Relaxed point defects in WSSe (Cm)

Each is one defect in a periodic cell, named by the atoms that it adds and removes. Nearby atoms may have rearranged, and its site needn't be the most stable one. Unless it was free, the lattice is the bulk crystal's, which may come from another functional.

One W vacancy (S18Se18W17, charge -3, atomic moments summing to 2.5 μB), relaxed in r2SCAN+rVV10:
53
Lattice="0 9.7106 0 7.1351 4.8553 -5.5856 -5.2122 4.8553 -11.0757" pbc="T T T"
W 1.878 16.169 -16.603
W 1.608 11.374 -13.865
W 1.597 14.567 -13.861
W 1.594 17.758 -13.865
Se -0.186 9.717 -13.185
Se -0.216 12.961 -13.138
Se -0.226 16.17 -13.139
S 2.981 9.707 -12.808
S 3.01 12.97 -12.758
S 2.999 16.176 -12.759
W 1.284 9.711 -11.116
W 1.278 12.958 -11.097
W 1.273 16.171 -11.094
W -5.172 8.1 -11.014
S -0.334 8.096 -10.374
S -0.331 11.329 -10.374
S -0.344 14.563 -10.361
Se 2.873 8.093 -9.996
Se 2.878 11.331 -9.997
Se -3.695 13.029 -9.956
Se 2.879 14.571 -9.981
Se -3.557 6.531 -9.909
Se -3.607 9.76 -9.925
W 0.953 11.331 -8.35
W 0.951 8.084 -8.348
W 0.954 14.562 -8.343
Se 5.655 14.564 -7.685
Se -0.853 6.469 -7.618
Se 5.686 8.052 -7.599
Se -0.851 9.711 -7.627
Se 5.659 11.352 -7.624
Se -0.855 12.948 -7.623
S 2.352 9.708 -7.257
S 2.357 6.47 -7.248
S 2.359 12.95 -7.25
W 0.646 6.464 -5.577
W 0.642 9.701 -5.582
W 0.648 12.947 -5.58
S -0.977 8.081 -4.856
S -0.963 4.848 -4.801
S 5.638 6.424 -4.821
S 5.518 9.67 -4.809
S -0.964 11.332 -4.843
S 5.501 12.887 -4.812
Se 2.248 8.084 -4.479
Se 2.248 11.325 -4.479
Se 2.234 4.855 -4.432
W 0.316 4.85 -2.765
W 0.314 8.114 -2.845
W 0.328 11.297 -2.83
S 1.707 3.212 -1.67
S 1.667 6.509 -1.651
S 1.676 9.695 -1.716

One interstitial S atom (S19Se18W18, charge -2), loosely relaxed in r2SCAN+rVV10:
55
Lattice="0 9.7106 0 7.1351 4.8553 -5.5856 -5.2122 4.8553 -11.0757" pbc="T T T"
W 1.395 14.607 -14.194
W 1.345 11.242 -13.953
W 1.436 17.752 -13.888
Se -0.377 9.632 -13.113
Se -0.339 12.981 -13.107
Se -0.318 16.124 -13.069
S 2.846 9.698 -12.883
S 2.47 13.002 -12.863
S 2.815 16.081 -12.853
W 1.228 9.681 -11.125
W 1.242 6.45 -11.014
W 1.141 12.907 -10.935
S -0.345 8.077 -10.267
S -0.389 11.234 -10.253
S -0.366 14.584 -10.216
Se 2.927 8.093 -10.095
Se 2.897 11.295 -10.098
Se 2.912 14.522 -10.081
Se -3.677 9.67 -10.007
Se -3.783 6.454 -9.912
Se -3.755 12.909 -9.944
W 1.1 8.077 -8.342
W 1.105 11.285 -8.346
W 1.119 14.526 -8.337
Se 5.669 8.062 -7.757
Se 5.68 11.312 -7.761
Se 5.672 14.526 -7.736
Se -0.62 6.397 -7.582
Se -0.655 9.723 -7.587
Se -0.698 12.912 -7.575
S 2.526 6.452 -7.249
S 2.521 9.684 -7.247
S 2.511 12.9 -7.229
S -2.752 7.965 -7.099
W 7.016 8.096 -5.613
W 7.049 11.242 -5.641
W 7.045 14.541 -5.618
W 0.821 6.439 -5.537
W 0.808 9.686 -5.546
W 0.786 12.914 -5.539
S 5.288 9.7 -5.073
S -0.834 4.837 -4.864
S 5.375 6.433 -4.948
S -0.848 11.293 -4.864
S 5.435 12.904 -4.901
S -0.794 8.062 -4.83
Se 2.359 4.816 -4.388
Se 2.372 8.073 -4.386
Se 2.354 11.307 -4.383
W 0.372 4.828 -2.811
W 0.398 8.071 -2.785
W 0.364 11.287 -2.807
S 1.682 3.199 -1.628
S 1.72 6.439 -1.637
S 1.715 9.699 -1.611

One interstitial S atom (S19Se18W18, charge -1, atomic moments summing to 0.9 μB), loosely relaxed in r2SCAN+rVV10:
55
Lattice="0 9.7106 0 7.1351 4.8553 -5.5856 -5.2122 4.8553 -11.0757" pbc="T T T"
W 1.386 11.195 -14.05
W 1.37 14.584 -13.963
W 1.455 17.757 -13.907
Se -0.351 9.64 -13.12
Se -0.353 12.881 -13.117
Se -0.36 16.179 -13.117
S 2.861 9.687 -12.868
S 2.86 16.121 -12.867
S 2.507 12.872 -12.848
W 1.232 9.676 -11.117
W 1.231 16.143 -11.116
W 1.12 12.955 -10.969
S -0.323 8.061 -10.283
S -0.376 11.247 -10.265
S -0.412 14.608 -10.258
Se 2.894 8.064 -10.096
Se 2.871 11.312 -10.101
Se 2.9 14.528 -10.1
Se -3.727 6.446 -9.957
Se -3.729 12.91 -9.953
Se -3.761 9.665 -9.924
W 1.092 14.536 -8.36
W 1.087 8.069 -8.33
W 1.09 11.317 -8.345
Se 5.671 8.064 -7.744
Se 5.685 11.313 -7.737
Se 5.687 14.522 -7.744
Se -0.651 6.4 -7.599
Se -0.657 9.736 -7.597
Se -0.722 12.927 -7.585
S 2.51 6.443 -7.262
S 2.511 9.697 -7.257
S 2.493 12.931 -7.242
S -2.736 8.022 -6.965
W 0.806 6.445 -5.552
W 7.033 8.047 -5.61
W 0.802 9.691 -5.551
W 7.062 11.281 -5.621
W 0.77 12.922 -5.553
W 7.065 14.546 -5.631
S 5.364 6.421 -4.998
S 5.387 9.689 -4.951
S -0.846 4.843 -4.855
S -0.847 11.295 -4.856
S 5.446 12.915 -4.912
S -0.793 8.066 -4.817
Se 2.344 4.822 -4.397
Se 2.368 8.071 -4.404
Se 2.344 11.319 -4.4
W 0.369 4.829 -2.797
W 0.41 8.061 -2.779
W 0.371 11.292 -2.8
S 1.694 3.21 -1.626
S 1.73 6.428 -1.623
S 1.734 9.694 -1.631

One interstitial Se atom (S18Se19W18, charge -2), loosely relaxed in r2SCAN+rVV10:
55
Lattice="0 9.7106 0 7.1351 4.8553 -5.5856 -5.2122 4.8553 -11.0757" pbc="T T T"
W 1.308 11.198 -14.035
W 1.334 14.577 -13.958
W 1.387 8.057 -13.913
Se -0.408 9.637 -13.09
Se -0.392 12.906 -13.058
Se -0.386 16.17 -13.085
S 2.802 9.682 -12.901
S 2.819 16.141 -12.89
S 2.469 12.872 -12.833
W 1.224 9.652 -11.138
W 1.234 16.134 -11.093
W 1.144 13.047 -10.911
S -0.351 11.276 -10.27
S -0.495 14.647 -10.278
S -0.302 8.061 -10.232
Se 3.036 14.568 -10.169
Se 2.935 8.083 -10.132
Se 2.878 11.306 -10.112
Se -3.809 6.425 -9.963
Se -3.793 12.923 -9.958
Se -3.801 9.663 -9.924
W 1.153 14.455 -8.516
W 1.18 8.122 -8.337
W 1.1 11.341 -8.328
Se 5.648 8.085 -7.757
Se 5.669 11.328 -7.752
Se 5.65 14.534 -7.776
Se -0.639 9.714 -7.585
Se -0.714 12.946 -7.566
Se -0.396 6.391 -7.541
S 2.544 6.407 -7.269
Se -2.579 7.414 -7.3
S 2.553 9.749 -7.24
S 2.526 12.941 -7.226
W 6.995 14.555 -5.654
W 6.983 8.046 -5.603
W 7.015 11.284 -5.619
W 0.824 9.701 -5.54
W 0.796 12.947 -5.524
W 0.889 6.488 -5.44
S 5.298 6.431 -5
S -0.804 4.879 -4.852
S 5.347 9.693 -4.942
S -0.827 11.314 -4.871
S 5.386 12.913 -4.924
S -0.786 8.082 -4.829
Se 2.346 11.335 -4.367
Se 2.38 4.813 -4.335
Se 2.416 8.134 -4.339
W 0.366 4.843 -2.782
W 0.399 8.094 -2.777
W 0.35 11.3 -2.793
S 1.663 3.211 -1.597
S 1.701 6.452 -1.595
S 1.7 9.715 -1.604

One interstitial Se atom (S18Se19W18, charge -1, atomic moments summing to 0.9 μB), loosely relaxed in r2SCAN+rVV10:
55
Lattice="0 9.7106 0 7.1351 4.8553 -5.5856 -5.2122 4.8553 -11.0757" pbc="T T T"
W 1.292 11.228 -14.014
W 1.322 14.591 -13.966
W 1.382 8.058 -13.916
Se -0.411 9.648 -13.084
Se -0.421 12.921 -13.081
Se -0.397 16.182 -13.079
S 2.791 9.696 -12.909
S 2.486 12.907 -12.869
S 2.819 16.147 -12.896
W 1.224 9.682 -11.121
W 1.238 16.154 -11.106
W 1.135 12.969 -10.983
S -0.298 8.068 -10.236
S -0.366 11.266 -10.247
Se 2.96 14.54 -10.161
S -0.404 14.615 -10.248
Se 2.939 8.087 -10.145
Se 2.878 11.316 -10.109
Se -3.831 6.43 -9.957
Se -3.799 12.927 -9.957
Se -3.809 9.67 -9.933
W 1.164 14.481 -8.413
W 1.19 8.123 -8.339
W 1.109 11.323 -8.322
Se 5.646 8.083 -7.764
Se 5.671 11.323 -7.76
Se 5.649 14.53 -7.778
Se -0.635 9.705 -7.579
Se -0.693 12.939 -7.573
Se -0.409 6.418 -7.543
S 2.576 6.432 -7.259
Se -2.579 7.435 -7.303
S 2.565 9.738 -7.23
S 2.543 12.919 -7.225
W 6.976 8.054 -5.611
W 7.008 11.289 -5.621
W 6.983 14.544 -5.645
W 0.902 6.472 -5.465
W 0.831 9.697 -5.54
W 0.806 12.939 -5.544
S 5.301 6.433 -4.99
S 5.336 9.699 -4.954
S -0.797 4.873 -4.86
S -0.822 11.31 -4.869
S 5.373 12.911 -4.919
S -0.77 8.067 -4.834
Se 2.347 11.331 -4.359
Se 2.386 4.806 -4.338
Se 2.41 8.121 -4.34
W 0.368 4.836 -2.784
W 0.398 8.084 -2.774
W 0.349 11.301 -2.788
S 1.663 3.209 -1.594
S 1.699 6.447 -1.595
S 1.691 9.712 -1.597

One interstitial W atom (S18Se18W19, charge +4, atomic moments summing to 1.8 μB), loosely relaxed in r2SCAN+rVV10:
55
Lattice="0 9.7106 0 7.1351 4.8553 -5.5856 -5.2122 4.8553 -11.0757" pbc="T T T"
W 1.632 11.319 -13.892
W 1.665 14.566 -13.872
W 1.662 17.8 -13.872
Se -0.163 9.705 -13.171
Se -0.157 12.946 -13.166
Se -0.155 16.182 -13.183
S 3.043 16.184 -12.762
S 3.066 9.753 -12.737
S 3.051 12.896 -12.731
W 1.285 9.703 -11.099
W 1.278 12.934 -11.089
W 1.294 16.175 -11.112
S -0.336 8.103 -10.442
S -0.348 11.319 -10.392
S -0.337 14.544 -10.436
Se -3.613 6.472 -10.009
Se 2.86 8.085 -9.954
Se -3.604 9.711 -10.003
Se -3.606 12.946 -10.003
Se 2.856 14.564 -9.945
Se 2.816 11.317 -9.848
W 0.892 8.132 -8.369
W 0.886 14.518 -8.362
W 0.842 11.329 -8.296
Se -0.899 6.48 -7.844
Se -0.961 9.717 -7.656
Se -0.968 12.942 -7.655
Se 5.541 8.082 -7.567
Se 5.53 11.329 -7.553
Se 5.542 14.573 -7.566
S 2.239 6.473 -7.244
S 2.25 9.718 -7.193
S 2.25 12.948 -7.184
W -2.462 6.488 -5.96
W 0.487 3.23 -5.58
W 7.108 4.848 -5.575
W 0.489 6.478 -5.62
W 7.109 8.09 -5.572
W 0.495 9.706 -5.58
W 7.112 11.323 -5.575
S -1.11 4.847 -4.807
S 5.513 6.469 -4.801
S -1.116 8.112 -4.8
S 5.523 9.705 -4.776
S -1.103 11.322 -4.801
S 5.524 12.941 -4.778
Se 2.064 4.874 -4.465
Se 2.072 8.079 -4.464
Se 2.09 11.331 -4.453
W 0.193 1.616 -2.777
W 0.176 4.863 -2.765
W 0.177 8.079 -2.767
S 1.621 3.245 -1.727
S 1.626 6.474 -1.729
S 1.622 9.702 -1.728

One interstitial W atom (S18Se18W19, charge +2), loosely relaxed in r2SCAN+rVV10:
55
Lattice="0 9.7106 0 7.1351 4.8553 -5.5856 -5.2122 4.8553 -11.0757" pbc="T T T"
W 1.61 11.312 -13.897
W 1.675 14.548 -13.867
W 1.675 17.795 -13.87
Se -0.171 9.683 -13.175
Se -0.173 12.946 -13.175
Se -0.136 16.174 -13.182
S 3.057 16.173 -12.768
S 3.053 9.776 -12.719
S 3.039 12.852 -12.72
W -5.204 8.08 -11.069
W 1.266 9.685 -11.099
W -5.191 11.315 -11.069
W 1.254 12.936 -11.093
W -5.204 14.552 -11.067
W 1.315 16.167 -11.112
S -0.325 8.072 -10.402
S -0.35 11.308 -10.363
S -0.329 14.56 -10.403
Se -3.602 6.465 -9.976
Se 2.895 8.091 -9.997
Se -3.581 9.695 -9.981
Se -3.58 12.943 -9.983
Se 2.888 14.532 -9.989
Se 2.809 11.318 -9.924
W 0.968 8.116 -8.364
W 0.951 14.513 -8.364
W 0.897 11.317 -8.294
Se -0.791 6.474 -7.74
Se 5.612 8.087 -7.604
Se -0.89 9.685 -7.624
Se 5.614 11.324 -7.595
Se -0.899 12.946 -7.624
Se 5.614 14.555 -7.601
S 2.349 6.46 -7.269
S 2.328 9.718 -7.207
S 2.32 12.929 -7.2
W -2.369 6.494 -5.916
W 0.572 3.228 -5.569
W 0.647 6.472 -5.593
W 0.589 9.693 -5.57
S -1.008 4.887 -4.833
S 5.53 6.462 -4.833
S -1.007 8.063 -4.825
S 5.559 9.703 -4.793
S -1.021 11.311 -4.809
S 5.558 12.929 -4.797
Se 2.182 4.844 -4.448
Se 2.194 8.093 -4.444
Se 2.176 11.327 -4.439
W 0.266 1.61 -2.779
W 0.265 4.855 -2.774
W 0.271 8.072 -2.775
S 1.685 3.227 -1.705
S 1.7 6.464 -1.709
S 1.685 9.708 -1.705

One interstitial W atom (S18Se18W19, charge +3, atomic moments summing to 2.7 μB), relaxed in r2SCAN+rVV10:
55
Lattice="0 9.7106 0 7.1351 4.8553 -5.5856 -5.2122 4.8553 -11.0757" pbc="T T T"
W 1.647 11.312 -13.894
W 1.694 14.556 -13.871
W 1.692 17.79 -13.872
Se -0.142 9.69 -13.172
Se -0.138 12.943 -13.167
Se -0.122 16.173 -13.176
S 3.074 16.175 -12.764
S 3.076 9.757 -12.729
S 3.064 12.879 -12.729
W -5.197 8.083 -11.067
W 1.3 9.689 -11.098
W -5.189 11.316 -11.063
W 1.297 12.93 -11.089
W -5.196 14.55 -11.067
W 1.331 16.167 -11.106
S -0.304 8.083 -10.417
S -0.323 11.311 -10.373
S -0.303 14.544 -10.411
Se -3.585 6.464 -9.997
Se 2.903 8.083 -9.967
Se -3.567 9.701 -9.992
Se -3.567 12.94 -9.99
Se 2.898 14.549 -9.957
Se 2.83 11.306 -9.881
W 0.958 8.122 -8.36
W 0.9 11.321 -8.29
W 0.951 14.511 -8.349
Se -0.861 6.47 -7.866
Se 5.609 8.08 -7.588
Se -0.897 9.703 -7.641
Se 5.595 11.322 -7.567
Se -0.906 12.937 -7.64
Se 5.61 14.56 -7.586
S 2.305 6.464 -7.234
S 2.326 9.712 -7.199
S 2.324 12.933 -7.19
W -2.411 6.488 -5.949
W 0.564 6.467 -5.606
W 0.58 9.7 -5.584
W 0.57 12.932 -5.583
S -1.053 4.826 -4.802
S 5.547 6.462 -4.82
S -1.041 8.111 -4.798
S 5.564 9.7 -4.785
S -1.026 11.313 -4.807
S 5.564 12.932 -4.788
Se 2.14 4.87 -4.462
Se 2.15 8.066 -4.461
Se 2.168 11.323 -4.449
W 0.264 1.608 -2.78
W 0.252 4.864 -2.761
W 0.254 8.062 -2.762
S 1.684 3.237 -1.716
S 1.698 6.466 -1.71
S 1.685 9.695 -1.716

One interstitial W atom (S18Se18W19, charge +1, atomic moments summing to 0.9 μB), loosely relaxed in r2SCAN+rVV10:
55
Lattice="0 9.7106 0 7.1351 4.8553 -5.5856 -5.2122 4.8553 -11.0757" pbc="T T T"
W 1.598 11.31 -13.897
W 1.67 14.544 -13.863
W 1.668 17.794 -13.869
Se -0.185 9.68 -13.18
Se -0.185 12.946 -13.178
Se -0.142 16.171 -13.178
S 3.049 16.172 -12.764
S 3.037 9.779 -12.713
S 3.027 12.841 -12.709
W -5.2 8.081 -11.071
W 1.246 9.679 -11.103
W -5.188 11.316 -11.069
W 1.237 12.938 -11.093
W -5.201 14.553 -11.066
W 1.307 16.166 -11.107
S -0.335 8.064 -10.392
S -0.363 11.307 -10.357
S -0.339 14.564 -10.389
Se -3.606 6.466 -9.968
Se 2.892 8.093 -10.001
Se -3.582 9.696 -9.973
Se 2.795 11.313 -9.954
Se -3.581 12.943 -9.974
Se 2.881 14.528 -9.99
W 0.97 8.116 -8.363
W 0.953 14.515 -8.353
W 0.905 11.315 -8.298
Se -0.851 6.473 -7.794
Se 5.627 8.09 -7.612
Se -0.884 9.683 -7.618
Se 5.627 11.325 -7.604
Se -0.894 12.945 -7.619
Se 5.631 14.555 -7.609
S 2.334 6.462 -7.251
S 2.342 9.719 -7.216
S 2.332 12.925 -7.21
W -2.357 6.508 -5.887
W 0.619 6.476 -5.589
W 0.611 9.694 -5.58
W 0.593 12.937 -5.579
S -1.019 4.866 -4.82
S 5.53 6.463 -4.844
S -1.006 8.08 -4.814
S 5.562 9.702 -4.797
S -1.003 11.311 -4.813
S 5.558 12.929 -4.804
Se 2.183 4.86 -4.46
Se 2.2 8.08 -4.454
Se 2.194 11.328 -4.442
W 0.283 1.613 -2.781
W 0.286 4.862 -2.767
W 0.291 8.067 -2.769
S 1.7 3.229 -1.7
S 1.719 6.465 -1.696
S 1.697 9.711 -1.699

S in place of one W atom (S19Se18W17, charge +2), relaxed in r2SCAN+rVV10:
54
Lattice="0 9.7106 0 7.1351 4.8553 -5.5856 -5.2122 4.8553 -11.0757" pbc="T T T"
W 1.884 13.042 -16.575
W 1.625 14.59 -13.866
W 1.699 11.454 -13.822
W 1.633 17.745 -13.796
Se -0.122 9.749 -13.185
Se -0.193 12.979 -13.139
Se -0.209 16.172 -13.113
S 3.027 9.732 -12.78
S 3.036 13.037 -12.687
S 3.041 16.165 -12.726
W 1.297 6.489 -11.08
W 1.308 9.73 -11.103
W -5.196 11.297 -11.069
W 1.283 12.964 -11.069
S -0.315 8.113 -10.369
S -0.329 11.331 -10.364
S -0.329 14.588 -10.351
Se 2.888 8.111 -9.963
Se 2.883 11.351 -9.965
Se -3.563 9.729 -9.935
Se -3.624 12.952 -9.902
Se 2.871 14.587 -9.945
Se -3.573 6.597 -9.831
W 0.937 4.872 -8.318
W 0.953 8.084 -8.331
W 0.948 11.343 -8.335
Se 5.606 14.602 -7.765
Se -0.869 6.487 -7.609
Se 5.629 8.075 -7.596
Se -0.852 9.709 -7.627
Se 5.62 11.325 -7.627
Se -0.868 12.955 -7.624
S 2.353 6.475 -7.223
S 2.343 9.714 -7.237
S 2.335 12.964 -7.226
W 0.609 3.235 -5.566
W 0.631 6.462 -5.565
W 0.624 9.704 -5.57
S -1.02 11.326 -4.895
S -0.991 4.858 -4.811
S 5.666 6.542 -4.81
S -0.99 8.073 -4.839
S 5.501 9.778 -4.793
S 5.521 12.888 -4.709
Se 2.229 8.083 -4.461
Se 2.233 11.336 -4.494
Se 2.211 4.847 -4.432
W 0.271 11.347 -2.903
W 0.288 4.844 -2.771
W 0.298 8.07 -2.828
S 1.674 9.796 -1.779
S 1.643 3.203 -1.661
S 1.722 6.461 -1.704
S -0.001 9.029 -0.406

S in place of one W atom (S19Se18W17, charge +4), loosely relaxed in r2SCAN+rVV10:
54
Lattice="0 9.7106 0 7.1351 4.8553 -5.5856 -5.2122 4.8553 -11.0757" pbc="T T T"
W 1.604 11.313 -13.905
W 1.609 14.556 -13.889
W 1.61 17.81 -13.901
Se -0.203 12.935 -13.184
Se -0.197 16.189 -13.185
Se -0.182 9.707 -13.139
S 3.017 9.713 -12.805
S 3.028 12.931 -12.841
S 3.025 16.19 -12.839
W 1.347 12.943 -11.173
W 1.339 16.196 -11.17
W 1.331 9.711 -11.085
S -0.407 14.565 -10.526
S -0.258 8.093 -10.349
S -0.251 11.331 -10.348
Se -3.612 6.472 -9.977
Se 2.918 8.077 -9.979
Se -3.611 9.709 -9.971
Se 2.923 11.361 -9.979
Se -3.61 12.947 -9.971
Se 2.788 14.568 -9.965
S 0.135 4.863 -8.498
W 1.008 8.167 -8.301
W 1.011 11.249 -8.298
Se -0.945 6.608 -7.556
Se 5.655 8.088 -7.639
Se -0.863 9.706 -7.574
Se 5.654 11.318 -7.634
Se -0.931 12.801 -7.554
Se 5.643 14.558 -7.629
S 2.29 6.484 -7.24
S 2.44 9.709 -7.187
S 2.27 12.949 -7.24
W 7.131 14.556 -5.582
W 0.698 6.529 -5.525
W 0.685 9.7 -5.548
W 0.692 12.873 -5.519
S 5.529 6.47 -4.851
S -0.892 4.846 -4.829
S -0.949 8.107 -4.794
S 5.537 9.706 -4.841
S -0.949 11.287 -4.789
S 5.531 12.935 -4.846
Se 2.267 4.855 -4.441
Se 2.27 8.111 -4.381
Se 2.27 11.302 -4.38
W 0.323 1.606 -2.752
W 0.337 4.848 -2.785
W 0.32 8.089 -2.758
S 1.727 3.233 -1.672
S 1.726 6.471 -1.678
S 1.72 9.704 -1.659
W 0.004 3.23 -0.008
W 0.01 6.469 -0.009

S in place of one W atom (S19Se18W17, charge -4), loosely relaxed in r2SCAN+rVV10:
54
Lattice="0 9.7106 0 7.1351 4.8553 -5.5856 -5.2122 4.8553 -11.0757" pbc="T T T"
W 1.9 12.891 -16.488
S 1.729 10.516 -16.267
W 1.636 11.409 -14.066
W 1.618 17.703 -13.856
W 1.601 14.564 -13.84
Se -0.124 9.732 -13.186
Se -0.189 12.922 -13.095
Se -0.223 16.155 -13.134
S 2.959 9.743 -12.845
S 3.038 16.142 -12.758
S 2.986 12.916 -12.749
W 1.316 9.699 -11.07
W 1.3 16.155 -11.103
W 1.291 12.947 -11.019
S -0.3 8.083 -10.388
S -0.312 11.299 -10.362
S -0.344 14.565 -10.362
Se 2.912 8.069 -9.996
Se 2.903 11.313 -9.977
Se 2.918 14.568 -9.977
Se -3.625 9.759 -9.941
Se -3.626 12.932 -9.926
Se -3.247 6.697 -9.812
W 0.972 8.053 -8.359
W 0.971 14.548 -8.362
W 0.967 11.307 -8.35
Se 5.664 14.537 -7.714
Se -0.837 6.446 -7.62
Se 5.694 8.012 -7.602
Se -0.844 9.677 -7.648
Se 5.631 11.297 -7.646
Se -0.848 12.93 -7.638
S 2.361 9.676 -7.255
S 2.366 12.934 -7.252
S 2.374 6.445 -7.248
W 0.658 6.441 -5.581
W 0.633 9.688 -5.598
W 0.643 12.926 -5.596
S -0.976 8.051 -4.863
S -0.985 11.313 -4.892
S -0.962 4.83 -4.822
S 5.124 6.68 -4.815
S 5.527 9.73 -4.808
S 5.538 12.896 -4.788
Se 2.219 8.074 -4.469
Se 2.252 11.308 -4.508
Se 2.231 4.817 -4.43
W 0.317 11.236 -2.901
W 0.305 4.835 -2.786
W 0.302 8.039 -2.829
S 1.678 9.691 -1.766
S 1.634 3.148 -1.657
S 1.702 6.451 -1.681
W -0.012 6.473 -0.032

S in place of one W atom (S19Se18W17, charge +1, atomic moments summing to 0.8 μB), loosely relaxed in r2SCAN+rVV10:
54
Lattice="0 9.7106 0 7.1351 4.8553 -5.5856 -5.2122 4.8553 -11.0757" pbc="T T T"
W 1.909 13.014 -16.586
W 1.928 16.143 -16.632
W 1.616 14.586 -13.86
W 1.613 8.056 -13.796
W 1.666 11.419 -13.838
Se -0.153 9.749 -13.168
Se -0.197 12.978 -13.128
Se -0.216 16.174 -13.109
S 3.013 9.735 -12.77
S 3.024 13.015 -12.708
S 3.024 16.174 -12.731
W 1.29 6.482 -11.076
W 1.298 9.729 -11.098
W 1.283 12.972 -11.071
S -0.32 8.11 -10.363
S -0.328 11.34 -10.358
S -0.335 14.586 -10.346
Se 2.885 8.11 -9.968
Se 2.881 11.35 -9.971
Se 2.877 14.587 -9.954
Se -3.574 9.727 -9.927
Se -3.643 12.956 -9.895
Se -3.564 6.587 -9.843
W 0.948 4.872 -8.323
W 0.955 8.092 -8.331
W 0.954 11.343 -8.334
Se 5.608 14.614 -7.775
Se -0.859 6.487 -7.606
Se 5.639 8.086 -7.597
Se -0.85 9.715 -7.624
Se 5.629 11.33 -7.627
Se -0.86 12.96 -7.626
S 2.357 6.481 -7.226
S 2.35 9.717 -7.238
S 2.348 12.966 -7.234
W 0.625 3.246 -5.576
W 0.638 6.471 -5.562
W 0.633 9.706 -5.572
S -1 11.339 -4.892
S -0.98 4.862 -4.81
S 5.677 6.502 -4.813
S -0.986 8.079 -4.846
S 5.504 9.745 -4.793
S 5.505 12.876 -4.716
Se 2.239 8.089 -4.459
Se 2.237 11.343 -4.493
Se 2.22 4.855 -4.431
W 0.282 11.357 -2.889
W 0.297 4.843 -2.768
W 0.3 8.088 -2.839
S 1.669 9.794 -1.77
S 1.662 3.216 -1.664
S 1.712 6.473 -1.693
S -0.017 9.009 -0.412

S in place of one W atom (S19Se18W17, charge +3, atomic moments summing to 0.8 μB), loosely relaxed in r2SCAN+rVV10:
54
Lattice="0 9.7106 0 7.1351 4.8553 -5.5856 -5.2122 4.8553 -11.0757" pbc="T T T"
W 1.606 11.313 -13.904
W 1.608 14.56 -13.897
W 1.607 17.805 -13.904
Se -0.201 12.937 -13.187
Se -0.199 16.19 -13.183
Se -0.185 9.709 -13.149
S 3.019 9.708 -12.81
S 3.023 12.935 -12.84
S 3.016 16.187 -12.825
W 1.343 12.954 -11.171
W 1.329 9.721 -11.1
W 1.317 16.205 -11.15
S -0.406 14.567 -10.519
S -0.276 8.114 -10.36
S -0.25 11.333 -10.341
Se -3.612 6.472 -9.976
Se 2.912 8.088 -9.988
Se -3.611 9.71 -9.974
Se 2.92 11.358 -9.979
Se -3.612 12.946 -9.97
Se 2.775 14.564 -9.958
S 0.184 4.873 -8.511
W 1 8.151 -8.325
W 1.017 11.246 -8.293
Se -0.94 6.602 -7.554
Se 5.656 8.092 -7.643
Se -0.857 9.702 -7.573
Se 5.652 11.317 -7.636
Se -0.911 12.806 -7.555
Se 5.643 14.559 -7.627
S 2.3 6.488 -7.219
S 2.43 9.689 -7.19
S 2.29 12.92 -7.214
W 7.131 14.558 -5.583
W 0.702 6.544 -5.528
W 0.683 9.701 -5.539
W 0.695 12.854 -5.514
S -0.884 4.844 -4.846
S 5.528 6.472 -4.849
S -0.952 8.11 -4.789
S 5.533 9.707 -4.847
S -0.955 11.284 -4.785
S 5.528 12.936 -4.848
Se 2.265 4.851 -4.451
Se 2.27 8.113 -4.374
Se 2.274 11.295 -4.372
W 0.323 1.608 -2.753
W 0.336 4.852 -2.792
W 0.318 8.086 -2.756
S 1.725 3.238 -1.675
S 1.725 6.468 -1.676
S 1.719 9.703 -1.657
W 0.004 3.23 -0.009
W 0.007 6.469 -0.007

Se in place of one W atom (S18Se19W17, charge +2), loosely relaxed in r2SCAN+rVV10:
54
Lattice="0 9.7106 0 7.1351 4.8553 -5.5856 -5.2122 4.8553 -11.0757" pbc="T T T"
W 1.909 13.073 -16.608
W 1.914 16.056 -16.61
Se 1.926 9.708 -16.006
W 1.59 14.566 -13.852
W 1.596 8.059 -13.817
W 1.591 11.364 -13.816
Se -0.214 9.709 -13.136
Se -0.231 12.964 -13.108
Se -0.223 16.178 -13.103
S 3.012 9.718 -12.758
S 2.998 12.964 -12.734
S 2.999 16.171 -12.735
W 1.283 6.461 -11.077
W 1.288 9.707 -11.088
W 1.276 12.958 -11.082
S -0.327 8.094 -10.35
S -0.326 11.326 -10.351
S -0.339 14.568 -10.344
Se 2.886 8.094 -9.98
Se 2.882 11.337 -9.982
Se 2.892 14.567 -9.974
Se -3.575 6.629 -9.898
Se -3.562 9.711 -9.885
Se -3.571 12.802 -9.906
W 0.964 8.087 -8.336
W 0.967 11.332 -8.336
W 0.968 14.564 -8.337
Se 5.641 14.552 -7.774
Se -0.84 6.469 -7.619
Se 5.668 8.046 -7.627
Se -0.842 9.71 -7.629
Se 5.649 11.36 -7.62
Se -0.841 12.954 -7.62
S 2.369 6.469 -7.245
S 2.369 9.713 -7.248
S 2.369 12.957 -7.245
W 0.65 3.254 -5.579
W 0.652 6.456 -5.577
W 0.645 9.707 -5.588
S -0.985 8.071 -4.91
S -0.977 11.345 -4.894
S -0.966 4.855 -4.805
S 5.496 6.641 -4.803
S 5.451 9.712 -4.77
S 5.492 12.77 -4.785
Se 2.247 8.09 -4.492
Se 2.261 11.339 -4.51
Se 2.232 4.859 -4.419
W 0.276 8.12 -2.907
W 0.325 11.295 -2.905
W 0.304 4.857 -2.758
S 1.67 9.721 -1.804
S 1.668 3.2 -1.682
S 1.658 6.527 -1.686
